Relaxed point defects in SiBeN2 (Pna21)

Each is one defect in a periodic cell, named by the atoms that it adds and removes. Nearby atoms may have rearranged, and its site needn't be the most stable one. Unless it was free, the lattice is the bulk crystal's, which may come from another functional.

One Si vacancy (Be32N64Si31, net moment 4 μB), relaxed in r2SCAN:
127
Lattice="0 9.4916 5.7428 0 18.9832 0 -9.952 0 -5.7428" pbc="T T T"
Si -8.296 3.928 -4.294
N -8.321 5.686 -4.315
Si -8.296 8.674 -4.305
N -8.325 10.424 -4.33
Si -8.298 13.425 -4.311
N -8.324 15.175 -4.325
Si -8.286 18.159 -4.299
N -8.184 19.888 -4.131
N -5.871 0.933 -2.853
Si -5.83 3.929 -2.876
N -5.87 5.681 -2.855
Be -9.065 6.275 -2.865
N -9.085 8.082 -2.891
Si -5.827 8.675 -2.867
N -5.863 10.433 -2.853
Be -9.076 11.034 -2.872
N -9.09 12.85 -2.893
Si -5.83 13.421 -2.872
N -5.867 15.173 -2.853
Be -9.065 15.763 -2.868
N -9.084 17.573 -2.88
Si -5.827 18.16 -2.875
Be -9.076 20.527 -2.858
N -9.091 22.343 -2.879
N -8.197 10.367 -1.611
Be -8.309 13.41 -1.451
N -6.602 17.546 -1.451
N -6.608 22.289 -1.455
N -3.329 1.407 -1.428
Be -3.329 3.196 -1.434
N -8.286 5.719 -1.413
N -3.311 6.148 -1.415
Si -6.63 6.299 -1.433
Be -3.328 7.934 -1.429
N -6.592 8.042 -1.447
Be -8.309 8.671 -1.432
N -3.307 10.895 -1.414
Si -6.622 11.063 -1.42
Be -3.329 12.685 -1.431
N -6.609 12.806 -1.443
N -8.284 15.216 -1.422
N -3.309 15.644 -1.415
Si -6.63 15.797 -1.435
Be -3.33 17.43 -1.43
Be -8.309 18.159 -1.431
N -8.289 19.948 -1.406
Si -6.639 20.539 -1.434
Be -8.309 22.912 -1.43
N -1.066 1.464 0.031
Be -0.832 3.167 0.004
Si -4.125 5.558 0
N -5.843 5.718 -0.012
N -0.868 6.135 -0.01
Be -0.886 7.961 0.007
Be -5.863 8.64 0.005
N -4.081 8.552 0.018
Si -4.122 10.305 0
N -5.838 10.475 -0.009
N -0.871 10.882 -0.005
Be -0.892 12.712 0.006
N -9.121 13.008 -0.019
N -4.086 13.301 0.016
Be -5.868 13.405 0.004
Si -4.123 15.055 0
N -5.842 15.225 -0.011
N -0.864 15.637 -0.011
Si -9.1 15.79 0.001
N -9.058 17.545 0.017
Be -0.883 17.473 0.009
N -4.08 18.047 0.018
Be -5.865 18.139 0.006
Si -4.128 19.8 -0.002
N -5.846 19.965 -0.011
Si -9.106 20.542 0.002
N -9.062 22.295 0.014
N -4.084 22.788 0.017
Be -5.864 22.881 0.004
Si -9.099 25.297 0.001
N -9.062 27.065 0.021
Be -1.645 5.558 1.44
N -3.35 6.182 1.421
Si -3.318 7.931 1.437
Be -1.647 10.309 1.44
N -3.347 10.93 1.42
Be -6.622 11.064 1.415
Si -3.32 12.681 1.435
N -6.646 12.839 1.444
Be -1.646 15.058 1.441
N -3.348 15.677 1.422
Be -6.619 15.793 1.441
Si -3.317 17.426 1.439
N -3.361 20.424 1.426
Be -6.626 20.536 1.44
Si -3.316 22.175 1.437
Be -6.618 25.276 1.438
N -1.666 8.522 1.456
N -1.668 13.27 1.453
N -6.64 17.581 1.457
N -1.663 18.013 1.463
Be -1.641 19.787 1.471
N -6.646 22.324 1.455
N -1.668 22.764 1.461
N -6.632 27.049 1.453
N -0.896 6.178 2.891
Si -0.849 7.931 2.869
Be -4.089 10.334 2.865
N -0.896 10.93 2.889
Si -0.855 12.686 2.875
N -4.113 13.254 2.856
Be -4.088 15.081 2.877
N -0.896 15.666 2.891
Si -0.849 17.418 2.877
N -4.106 18.002 2.862
Be -4.077 19.821 2.883
N -0.892 20.418 2.9
Si -0.857 22.173 2.87
N -4.112 22.745 2.861
Be -4.087 24.572 2.877
N -4.106 27.493 2.86
Si -1.673 10.307 4.29
N -1.637 13.299 4.288
Si -1.658 15.044 4.312
N -1.626 18.046 4.296
Si -1.655 19.795 4.316
N -1.63 22.795 4.296
Si -1.656 24.545 4.312
N -1.619 27.546 4.292
